Relaxed crystal structures

Mg2Hg3S5 (I-4m2), relaxed in r2SCAN+rVV10:
{"group": "I-4m2", "cell": {"a": 4.117, "c": 28.595}, "sites": [["Mg", "4e", 0, 0, 0.4013], ["Hg", "2a", 0, 0, 0], ["Hg", "4e", 0, 0, 0.1974], ["S", "2c", 0, 0.5, 0.25], ["S", "4f", 0, 0.5, 0.0529], ["S", "4f", 0, 0.5, 0.6446]]}
